Relaxed point defects in NaZr2Cu3O6 (C2/m)

Each is one defect in a periodic cell, named by the atoms that it adds and removes. Nearby atoms may have rearranged, and its site needn't be the most stable one. Unless it was free, the lattice is the bulk crystal's, which may come from another functional.

Zr in place of one O atom (Cu15Na5O29Zr11, charge +1, atomic moments summing to 0.7 μB), loosely relaxed in r2SCAN:
60
Lattice="-7.6589 0 5.7817 0 9.9594 0 -6.6866 4.9797 -5.7624" pbc="T T T"
Zr -6.715 8.372 -5.715
O -7.809 6.868 -4.782
O -7.791 13.121 -4.694
O -7.426 10.019 -4.624
Cu -4.507 5.026 -3.095
Cu -4.054 12.331 -3.066
Cu -7.634 6.962 -2.973
Cu -4.661 8 -2.899
Cu -7.76 12.946 -2.879
Cu -7.737 10.069 -2.813
Cu -10.476 11.88 -2.762
O -5.03 5.037 -1.175
O -7.488 6.899 -1.166
O -4.632 11.904 -1.218
O -1.854 3.364 -1.092
O -1.884 6.845 -1.074
O -10.438 8.079 -1.083
O -4.664 8.086 -1.072
O -2.201 9.957 -1.089
O -7.591 12.971 -1.073
O -11.09 5.037 -1.05
O -7.941 10.067 -0.988
O -10.395 11.796 -0.919
Na -8.665 5.029 -0.677
Zr -5.771 3.342 -0.184
Na -5.762 10.002 -0.188
Zr -8.568 8.329 -0.052
Zr -2.983 1.697 -0.01
Zr -5.752 6.63 0.004
Zr -11.47 6.74 0.043
Zr -0.032 6.685 0.011
Na -11.502 9.976 -0.042
Zr -11.499 13.209 0.001
Zr -2.936 8.333 0.066
Na -2.928 5.029 0.256
Zr -8.608 11.647 0.355
O -9.489 3.618 0.789
O -4.012 3.139 1.05
O -6.485 4.965 1.028
O -9.62 6.783 1.041
O -12.594 11.791 1.043
O -6.674 1.838 1.064
O -6.818 8.128 1.065
O -12.548 8.194 1.083
O -9.467 9.799 1.071
O -3.72 10.029 1.075
O -3.988 6.889 1.171
Zr -9.646 4.188 2.69
Cu -6.786 4.996 2.822
Cu -6.688 1.834 2.908
Cu -3.909 3.07 2.863
Cu -9.736 6.938 2.88
Cu -6.69 8.233 2.887
Cu -9.771 9.557 2.873
Cu -4.225 10.022 2.859
Cu -9.169 1.787 3.176
O -7.032 5.012 4.632
O -6.645 8.191 4.72
O -6.643 1.89 4.758
Na -7.752 9.994 5.681
